Relaxed point defects in ZrMo2O8 (C2/m)

Each is one defect in a periodic cell, named by the atoms that it adds and removes. Nearby atoms may have rearranged, and its site needn't be the most stable one. Unless it was free, the lattice is the bulk crystal's, which may come from another functional.

Y in place of one Zr atom (Mo12O48YZr5, charge +1), loosely relaxed in r2SCAN+rVV10:
66
Lattice="9.7102 0 -0.1795 4.8551 9.0364 -0.0897 -0.62 0 10.7455" pbc="T T T"
Zr 5.016 3.176 -0.023
O 8.558 7.566 0.517
O 1.623 0.65 0.559
O 8.733 1.518 0.654
O 8.738 4.533 0.679
O 3.764 4.58 0.828
O 13.491 7.535 0.907
O 3.933 1.795 1.049
Mo 3.381 0.131 1.359
O 6.483 2.991 1.41
O 11.123 6.089 1.362
Mo 8.271 2.99 1.492
Mo 3.197 6.005 1.74
O 10.862 3.093 1.812
O 5.918 5.876 1.951
O 10.243 8.979 1.981
O 7.592 8.983 2.814
O 8.635 2.957 3.183
O 3.577 5.915 3.414
Mo 11.007 3.037 3.523
Mo 6.157 5.908 3.639
Mo 10.919 9.022 3.605
O 7.839 0.001 3.652
O 7.927 5.899 3.839
O 3.058 3.068 3.988
O 10.483 4.572 4.318
O 5.623 7.492 4.315
O 0.823 1.437 4.4
O 10.374 7.561 4.422
O 5.497 1.434 4.514
O 5.627 4.385 4.457
Zr 4.58 8.997 5.184
Zr 9.362 5.954 5.358
Zr 4.48 3.046 5.519
O 13.094 7.57 5.979
O 8.347 1.495 6.08
O 8.118 7.421 6.165
O 3.255 1.551 6.275
O 8.361 4.41 6.336
O 3.467 4.489 6.546
O 10.888 6.068 6.792
O 5.916 9 6.794
Mo 7.708 9.002 6.928
O 6.07 2.891 6.997
O 9.993 9.028 6.985
Mo 7.853 2.867 7.063
Mo 2.958 6.134 7.118
O 5.494 6.073 7.179
O 10.631 2.948 7.258
O 7.345 0.199 8.606
O 8.02 8.998 8.63
Mo 5.597 0.074 8.748
O 8.472 2.734 8.703
Mo 6.054 6.001 8.809
O 3.247 6.419 8.794
Mo 10.777 3 8.943
O 7.842 5.91 8.872
O 2.811 3.046 9.306
O 5.442 4.519 9.613
O 10.32 4.594 9.558
O 10.241 7.59 9.589
O 5.176 1.559 9.662
O 5.6 7.449 9.664
O 0.865 1.179 9.932
Y 13.652 8.77 10.081
Zr 9.147 6.061 10.522

Y in place of one Zr atom (Mo12O48YZr5, charge +3), loosely relaxed in r2SCAN+rVV10:
66
Lattice="9.7102 0 -0.1795 4.8551 9.0364 -0.0897 -0.62 0 10.7455" pbc="T T T"
O 5.662 7.813 0.395
O 3.713 1.511 0.636
O 4.217 7.595 0.552
O 8.534 7.518 0.663
O 3.795 4.357 0.884
O 8.673 4.637 0.921
O 11.547 6.318 0.956
O 8.617 1.566 1.057
O 6.299 3.055 1.409
Mo 3.875 0.021 1.571
Mo 3.531 5.962 1.554
Mo 8.075 3.115 1.716
O 10.676 3.17 1.948
O 5.748 5.911 1.973
O 10.536 9.032 1.987
O 2.879 0.065 2.931
O 3.468 5.946 3.248
O 8.275 3.112 3.41
Mo 11.085 3.083 3.6
Mo 6.206 5.982 3.661
Mo 11.095 9.012 3.742
O 12.831 8.984 3.67
O 7.973 5.999 3.818
O 3.158 3.063 3.86
O 10.52 4.567 4.445
O 5.634 7.503 4.382
O 0.794 1.528 4.478
O 5.624 1.45 4.529
O 5.655 4.509 4.482
O 10.453 7.565 4.461
Zr -0.177 0.027 5.423
Zr 9.335 5.938 5.445
Zr 4.497 3.055 5.454
O 13.191 7.539 6.033
O 8.25 1.458 6.105
O 3.249 1.601 6.216
O 8.162 7.46 6.218
O 3.441 4.581 6.32
O 8.3 4.52 6.467
O 6.046 2.937 6.894
O 10.887 6.11 6.882
O 5.966 9.016 6.914
Mo 2.92 0.028 7.036
O 5.161 0.063 7.019
Mo 7.814 2.886 7.053
Mo 2.958 6.109 7.1
O 10.335 2.933 7.172
O 5.707 6.007 7.227
O 12.22 8.789 8.462
Mo 10.479 8.959 8.607
O 3.246 0.115 8.724
O 3.542 6.113 8.749
O 8.1 2.578 8.754
Mo 5.801 6.034 8.911
Mo 1.229 3.117 8.954
O 3.013 3.218 8.967
O 7.544 6.088 9.175
O 10.002 7.463 9.418
O 10.197 4.57 9.537
O 5.462 4.436 9.605
O 5.467 1.4 9.743
O 5.325 7.826 9.693
O 0.865 1.679 9.883
Y 8.714 0.657 10.005
Zr 4.377 2.955 10.55
Zr 9.141 5.951 10.557

Y in place of one Zr atom (Mo12O48YZr5, charge +2, atomic moments summing to 0.9 μB), loosely relaxed in r2SCAN+rVV10:
66
Lattice="9.7102 0 -0.1795 4.8551 9.0364 -0.0897 -0.62 0 10.7455" pbc="T T T"
Zr 9.697 5.953 -0.139
O 8.486 7.592 0.596
O 3.692 1.588 0.694
O 3.825 4.635 0.703
O 13.494 7.627 0.686
O 8.539 4.623 0.871
O 8.558 1.59 1.092
O 11.162 6.131 1.302
O 6.196 3.048 1.463
Mo 3.857 0.06 1.568
Mo 3.253 6.107 1.577
Mo 7.973 3.131 1.724
O 10.678 3.209 1.933
O 6.056 6.024 1.936
O 10.509 8.999 2.001
O 2.832 0.073 2.907
O 3.666 6.054 3.241
O 8.239 3.172 3.406
Mo 11.103 3.115 3.579
Mo 6.228 6.025 3.625
Mo 11.101 8.988 3.748
O 12.834 9 3.658
O 3.175 3.061 3.828
O 7.998 6.026 3.912
O 5.682 7.584 4.334
O 0.766 1.577 4.444
O 5.661 4.481 4.367
O 5.635 1.428 4.53
O 10.563 4.588 4.455
O 10.5 7.555 4.524
Zr -0.145 0.035 5.393
Zr 4.569 3.098 5.404
Zr 9.333 5.905 5.487
O 13.23 7.512 6.016
O 8.247 1.371 6.156
O 3.347 1.606 6.2
O 3.431 4.554 6.307
O 8.241 7.462 6.278
O 8.348 4.471 6.501
O 1.203 0.002 6.898
O 6.074 2.92 6.866
O 10.926 6.109 6.94
Mo 3.001 0.054 7.041
O 5.225 0.055 7.133
Mo 7.843 2.824 7.092
O 5.763 5.803 7.072
Mo 2.987 6.094 7.087
O 10.263 2.833 7.246
O 3.224 0.134 8.749
O 3.663 6.151 8.714
O 12.244 8.856 8.661
Mo 10.491 9.007 8.742
O 8.081 2.555 8.788
Mo 5.866 5.94 8.756
Mo 10.807 3.045 8.873
O 2.87 3.187 9.018
O 7.587 6.076 9.062
O 5.484 7.957 9.101
O 5.5 4.364 9.507
O 10.133 4.565 9.57
O 10.032 7.512 9.595
O 5.36 1.467 9.786
O 0.749 1.634 10.041
Y 8.769 0.338 10.324
O 5.485 7.488 10.378
Zr 4.286 3.101 10.592

Y in place of one Zr atom (Mo24O96YZr11, charge -1), relaxed in r2SCAN+rVV10:
132
Lattice="9.4002 6.0243 5.1933 -5.4751 3.0121 10.8353 -0.31 -12.0485 5.3728" pbc="T T T"
Y 0 -0.001 -0.001
O 1.577 0.003 1.616
O 3.685 0 3.368
Mo 1.293 -3.01 3.636
O 5.674 1.549 4.338
O 0.808 -7.469 4.386
O 0.789 -4.548 4.402
O 0.787 -1.466 4.403
O 0.774 1.47 4.405
Zr 4.545 -3.013 5.283
Zr 4.543 3.007 5.283
Zr -0.309 -6.043 5.353
Zr -0.311 -0.006 5.361
O 3.419 -4.475 6.233
O 3.444 -1.541 6.242
O 3.425 1.523 6.23
O 8.198 4.452 6.187
O -1.426 -7.465 6.338
O -1.397 -4.546 6.32
O -1.407 -1.479 6.324
O -1.402 1.473 6.335
O 6.017 -3.022 6.782
O 5.931 2.953 6.845
O 1.162 -6.021 6.854
O 1.153 -0.008 6.872
Mo 2.938 -6.026 7.001
Mo 2.93 -0.006 7.01
Mo 7.718 2.961 6.969
Mo -1.903 -3.019 7.096
O 5.498 -0.012 7.234
O 0.672 -9.028 7.329
O 0.658 -3.005 7.323
O 0.669 3.012 7.323
O 8.103 -3.007 8.61
O 8.112 2.999 8.644
O 3.219 -6.026 8.696
O 3.253 0.003 8.698
O -1.593 -9.007 8.819
O -1.582 -3.026 8.783
O -1.575 3.008 8.79
Mo 5.77 -6.027 8.884
Mo 5.825 -0.009 8.919
Mo 5.83 6.025 8.922
Mo 0.969 -9.036 9.012
Mo 0.981 -3.016 9.01
Mo 0.994 3.015 9.009
Mo -3.801 -0.06 9.066
O 7.6 -0.002 9.052
O 2.771 3.015 9.148
O 7.605 6.026 9.062
O 2.744 -9.051 9.163
O 2.754 -3.014 9.151
O -2.014 -0.066 9.192
O -2.104 -6.019 9.252
O 5.292 -7.569 9.687
O 5.297 -4.485 9.689
O 5.322 -1.543 9.693
O 5.323 1.528 9.694
O 5.326 4.488 9.693
O 0.48 -7.487 9.781
O 0.476 -4.554 9.784
O 0.491 -1.486 9.796
O -4.277 1.435 9.842
O 0.496 1.478 9.783
O 0.49 4.55 9.779
Zr -0.621 -6.024 10.741
Zr 4.231 -3.022 10.661
Zr -0.615 0.008 10.739
Zr 4.237 3.01 10.66
O 3.125 -7.564 11.621
O 3.119 -4.492 11.618
O 7.892 -4.45 11.56
O 3.124 -1.528 11.605
O 3.139 1.539 11.617
O 3.135 4.473 11.62
O -1.711 -7.502 11.708
O -1.707 -4.542 11.706
O -1.706 -1.471 11.707
O -1.682 1.471 11.711
O -1.676 4.555 11.713
O 5.72 3.005 12.149
O 5.63 -2.948 12.208
O 0.862 0 12.249
O 0.871 6.037 12.237
O -3.989 -9.039 12.339
O 0.845 -6.029 12.253
O -3.985 -3.011 12.349
Mo 7.417 -2.954 12.335
Mo 2.621 -6.029 12.392
Mo 2.635 0.002 12.39
Mo 2.646 6.022 12.389
Mo -2.215 -9.039 12.479
Mo -2.21 -3.005 12.481
Mo -2.154 3.013 12.516
O 5.191 -6.021 12.61
O 5.197 0.012 12.618
O 5.208 5.994 12.582
O 0.362 -3.016 12.703
O 0.396 3.013 12.705
O -4.497 -6.013 12.756
O -4.487 -0.006 12.79
O 2.946 -6.025 14.078
O 2.957 -0.009 14.078
O 2.942 6.014 14.072
O -1.883 -3.001 14.166
Mo 5.518 0.005 14.305
Mo -4.103 -5.975 14.431
Mo 0.685 -3.007 14.39
Mo 0.677 3.012 14.4
O 2.462 -3.005 14.529
O 2.453 3.007 14.546
O -2.316 -5.967 14.555
O -2.402 0.008 14.618
O 5.018 -4.487 15.066
O 5.023 -1.535 15.076
O 5.012 1.532 15.081
O 5.042 4.451 15.062
O -4.583 -7.466 15.213
O 0.19 -4.536 15.17
O 0.171 -1.473 15.159
O 0.196 1.461 15.168
Zr 3.926 -3.008 16.039
Zr 3.924 3.029 16.048
Zr -0.928 -6.021 16.117
O 2.841 -4.483 16.996
O 2.828 -1.548 16.997
O 2.826 1.535 16.998
O 2.808 4.455 17.014
O -2.059 -4.563 17.063
Mo 2.322 -0.004 17.764
O -0.07 -3.014 18.033
O 2.038 -3.017 19.784

Y in place of one Zr atom (Mo12O48YZr5, charge +3), loosely relaxed in HSE06:
66
Lattice="9.7102 0 -0.1795 4.8551 9.0364 -0.0897 -0.62 0 10.7455" pbc="T T T"
O 5.679 7.798 0.375
O 3.728 1.501 0.648
O 4.246 7.598 0.562
O 8.57 7.528 0.668
O 3.819 4.376 0.894
O 8.703 4.634 0.91
O 11.574 6.306 0.904
O 8.633 1.596 1.044
O 6.324 3.063 1.357
Mo 3.534 5.972 1.525
Mo 3.882 0.02 1.566
Mo 8.076 3.131 1.683
O 10.704 3.171 1.978
O 5.756 5.918 2.009
O 10.523 9.027 2.026
O 2.864 0.058 2.881
O 3.433 5.958 3.192
O 8.243 3.129 3.355
Mo 11.085 3.085 3.614
Mo 6.202 5.985 3.676
O 12.799 8.988 3.716
Mo 11.079 9.01 3.764
O 3.143 3.065 3.897
O 7.953 6.004 3.851
O 10.496 4.559 4.425
O 5.613 7.496 4.367
O 5.607 1.437 4.531
O 0.774 1.538 4.457
O 5.63 4.53 4.479
O 10.433 7.577 4.468
Zr -0.171 0.027 5.412
Zr 9.337 5.929 5.449
Zr 4.504 3.058 5.453
O 13.222 7.532 6.048
O 8.29 1.464 6.122
O 3.291 1.588 6.22
O 8.199 7.467 6.228
O 3.469 4.586 6.326
O 8.333 4.494 6.469
O 10.913 6.104 6.847
O 6.077 2.937 6.859
O 6.006 9.014 6.85
Mo 2.94 0.027 7.018
Mo 7.824 2.876 7.044
O 5.18 0.06 7.055
Mo 2.967 6.106 7.078
O 10.375 2.931 7.207
O 5.735 6 7.265
O 12.188 8.792 8.529
Mo 10.462 8.961 8.63
O 3.22 0.113 8.692
O 8.089 2.553 8.724
O 3.529 6.115 8.711
Mo 5.795 6.026 8.928
Mo 1.217 3.112 8.982
O 2.983 3.223 9.009
O 7.51 6.079 9.222
O 9.963 7.475 9.413
O 10.167 4.561 9.528
O 5.423 4.449 9.601
O 5.423 1.402 9.734
O 5.282 7.802 9.719
O 0.838 1.685 9.895
Y 8.708 0.651 10.022
Zr 4.363 2.956 10.55
Zr 9.15 5.953 10.55

Y in place of one Zr atom (Mo12O48YZr5, charge +2, atomic moments summing to 0.9 μB), loosely relaxed in HSE06:
66
Lattice="9.7102 0 -0.1795 4.8551 9.0364 -0.0897 -0.62 0 10.7455" pbc="T T T"
Zr 9.669 5.961 -0.164
O 8.501 7.597 0.626
O 3.671 1.562 0.721
O 3.811 4.624 0.736
O 8.546 4.602 0.839
O 13.487 7.586 0.762
O 8.543 1.618 1.067
O 11.117 6.114 1.272
O 6.174 3.059 1.432
Mo 3.88 0.051 1.58
Mo 3.192 6.073 1.585
Mo 7.936 3.142 1.676
O 10.748 3.185 1.958
O 6.085 6.009 1.981
O 10.518 9.013 2.019
O 2.872 0.05 2.905
O 3.552 6.01 3.23
O 8.205 3.2 3.335
Mo 11.119 3.105 3.591
Mo 6.26 6.035 3.645
O 12.838 9.022 3.682
Mo 11.123 9.005 3.751
O 3.176 3.032 3.871
O 8.013 6.055 3.927
O 5.642 7.575 4.292
O 0.751 1.587 4.444
O 5.648 4.517 4.363
O 10.564 4.583 4.416
O 5.642 1.42 4.527
O 10.531 7.583 4.507
Zr -0.128 0.039 5.399
Zr 4.588 3.105 5.394
Zr 9.371 5.921 5.463
O 13.264 7.493 6.011
O 8.297 1.355 6.193
O 3.42 1.614 6.25
O 3.451 4.558 6.298
O 8.324 7.485 6.27
O 8.401 4.478 6.439
O 6.133 9.028 6.743
O 6.124 2.943 6.785
O 10.966 6.113 6.895
Mo 3.051 0.056 7.031
Mo 7.872 2.853 7.036
O 5.774 5.769 7.097
Mo 3.007 6.087 7.057
O 5.284 0.067 7.199
O 10.276 2.827 7.268
O 3.222 0.119 8.722
O 8.04 2.682 8.716
O 3.656 6.154 8.681
Mo 5.826 5.897 8.761
O 12.244 8.921 8.797
Mo 10.503 9.024 8.796
Mo 10.754 3.048 8.892
O 2.803 3.185 9.079
O 7.525 6.052 9.093
O 5.458 7.932 9.068
O 5.437 4.337 9.48
O 10.091 4.576 9.541
O 10.019 7.523 9.592
O 5.294 1.467 9.803
O 0.669 1.655 10.045
O 5.464 7.485 10.337
Y 8.808 0.257 10.442
Zr 4.227 3.088 10.602

Y in place of one Zr atom (Mo12O48YZr5, charge +1), loosely relaxed in HSE06:
66
Lattice="9.7102 0 -0.1795 4.8551 9.0364 -0.0897 -0.62 0 10.7455" pbc="T T T"
Zr 5.011 3.171 -0.031
O 1.659 0.665 0.503
O 8.58 7.578 0.538
O 8.747 1.543 0.676
O 8.755 4.531 0.692
O 3.8 4.582 0.839
O 13.496 7.518 0.919
O 3.961 1.782 1.051
O 11.14 6.074 1.321
Mo 3.394 0.139 1.35
O 6.487 3.002 1.375
Mo 8.258 3.003 1.48
Mo 3.192 5.995 1.721
O 10.893 3.1 1.856
O 5.933 5.872 1.996
O 10.243 8.984 1.986
O 7.6 8.999 2.78
O 8.608 2.973 3.15
O 3.524 5.903 3.381
Mo 11.001 3.035 3.543
Mo 10.904 9.028 3.598
O 7.805 0.005 3.68
Mo 6.158 5.916 3.662
O 7.908 5.915 3.87
O 3.029 3.06 4.041
O 10.455 4.558 4.315
O 5.589 7.488 4.295
O 0.783 1.444 4.376
O 10.346 7.578 4.395
O 5.474 1.431 4.483
O 5.605 4.409 4.457
Zr 4.577 8.999 5.175
Zr 9.369 5.96 5.346
Zr 4.487 3.046 5.515
O 13.135 7.557 5.992
O 8.375 1.498 6.094
O 8.166 7.432 6.175
O 3.314 1.543 6.3
O 8.384 4.406 6.317
O 3.503 4.497 6.542
O 10.914 6.06 6.741
O 5.964 9.007 6.725
O 6.101 2.896 6.948
Mo 7.732 9.001 6.914
Mo 7.865 2.88 7.031
O 10.028 9.023 7.036
Mo 2.964 6.122 7.089
O 5.538 6.074 7.214
O 10.65 2.959 7.283
O 7.991 8.988 8.601
O 7.336 0.182 8.703
O 8.456 2.75 8.658
O 3.228 6.382 8.748
Mo 5.602 0.066 8.785
Mo 6.038 5.993 8.838
O 7.808 5.912 8.923
Mo 10.763 3.002 8.95
O 2.773 3.047 9.342
O 10.287 4.581 9.544
O 5.423 4.501 9.593
O 10.204 7.585 9.586
O 5.14 1.545 9.65
O 5.548 7.415 9.688
O 0.84 1.193 9.935
Y 13.67 8.786 10.146
Zr 9.143 6.056 10.522

Y in place of one Zr atom (Mo12O48YZr5, charge -1), loosely relaxed in HSE06:
66
Lattice="9.7102 0 -0.1795 4.8551 9.0364 -0.0897 -0.62 0 10.7455" pbc="T T T"
Zr 4.856 3.017 -0.089
Y 4.856 9.035 -0.09
O 13.39 7.442 0.711
O 8.534 1.582 0.813
O 8.602 4.56 0.769
O 8.651 7.511 0.774
O 3.798 1.515 0.858
O 3.743 4.466 0.864
O 6.275 3.067 1.442
O 11.128 5.964 1.352
O 6.44 9.033 1.501
Mo 8.041 3.066 1.566
Mo 8.166 9.033 1.567
Mo 3.184 5.964 1.654
O 10.73 3.011 1.815
O 10.754 9.033 1.803
O 5.877 6.017 1.904
O 8.433 3.045 3.226
O 3.696 -0.001 3.325
O 3.579 5.994 3.313
Mo 10.983 3.01 3.483
Mo 6.118 0 3.571
Mo 6.126 6.026 3.571
O 7.874 0.002 3.768
O 3.031 3.006 3.841
O 7.885 6.035 3.754
O 10.476 4.548 4.225
O 10.492 7.494 4.235
O 5.636 1.545 4.318
O 5.619 4.493 4.322
O 5.607 7.564 4.301
O 0.752 1.479 4.403
Zr 9.401 6.023 5.194
Zr 4.545 3.011 5.284
Zr 4.546 9.035 5.284
O 13.194 7.557 6.077
O 3.454 1.54 6.242
O 8.338 1.472 6.173
O 8.327 4.542 6.156
O 8.31 7.489 6.159
O 3.47 4.487 6.252
O 10.916 6.03 6.635
O 6.059 3 6.725
O 6.071 9.032 6.71
Mo 7.819 3.008 6.905
Mo 7.828 9.035 6.906
Mo 2.965 6.024 6.995
O 5.395 0 7.241
O 10.37 3.041 7.162
O 5.511 5.992 7.252
O 8.071 3.015 8.572
O 3.193 0.001 8.674
O 3.215 6.022 8.663
Mo 10.763 3.067 8.821
Mo 5.78 -0.001 8.909
Mo 5.906 5.966 8.911
O 7.507 0 8.975
O 7.673 5.966 9.032
O 2.819 3.068 9.124
O 10.204 4.566 9.612
O 10.149 7.516 9.616
O 5.297 1.52 9.704
O 5.345 4.471 9.705
O 5.413 7.447 9.669
O 0.556 1.589 9.762
Zr 9.09 6.016 10.564

Y in place of one Zr atom (Mo12O48YZr5, atomic moments summing to 0.8 μB), loosely relaxed in HSE06:
66
Lattice="9.7102 0 -0.1795 4.8551 9.0364 -0.0897 -0.62 0 10.7455" pbc="T T T"
O 8.599 7.532 0.618
O 3.742 1.483 0.69
O 8.597 4.558 0.743
O 13.411 7.434 0.713
O 8.551 1.579 0.818
O 3.734 4.456 0.839
O 11.111 5.99 1.323
O 6.253 3.034 1.408
Mo 8.17 9.03 1.407
Mo 8.023 3.066 1.544
O 6.457 9.029 1.481
Mo 3.171 5.955 1.633
O 10.776 3.03 1.838
O 5.917 5.985 1.922
O 5.587 0 2.035
O 8.408 3.062 3.201
O 3.746 0.005 3.271
O 3.561 5.971 3.29
Mo 10.996 3.025 3.505
Mo 6.135 6.005 3.59
Mo 11 9.034 3.632
O 12.742 9.035 3.61
O 7.893 6.039 3.797
O 3.044 2.996 3.891
O 10.472 4.566 4.239
O 5.615 4.47 4.34
O 5.594 7.556 4.283
O 0.739 1.482 4.388
O 10.514 7.551 4.411
O 5.661 1.48 4.505
Zr 9.37 5.971 5.268
Zr 4.591 9.031 5.3
Zr 4.519 3.056 5.364
O 13.151 7.577 6.046
O 8.298 1.444 6.147
O 8.321 4.52 6.214
O 8.29 7.479 6.179
O 3.433 1.548 6.271
O 3.465 4.504 6.313
O 10.904 6.021 6.693
O 6.069 9.029 6.718
O 6.054 3.003 6.787
Mo 7.813 2.964 6.933
Mo 7.838 9.031 6.925
Mo 2.953 6.063 7.021
O 10.351 2.979 7.133
O 10.205 9.03 7.146
O 5.503 6.051 7.223
O 8.087 2.934 8.596
O 8.039 9.03 8.606
O 3.229 6.101 8.682
Mo 10.775 3.029 8.784
Mo 10.622 9.032 8.81
O 12.354 9.033 8.843
Mo 5.921 6.001 8.875
O 7.687 5.953 8.975
O 2.83 3.075 9.06
O 5.349 4.491 9.648
O 10.213 4.542 9.559
O 10.158 7.517 9.617
O 5.305 1.516 9.699
O 5.453 7.471 9.669
O 0.595 1.56 9.76
Y 13.91 9.032 10.431
Zr 9.115 5.959 10.502
Zr 4.257 3.067 10.589
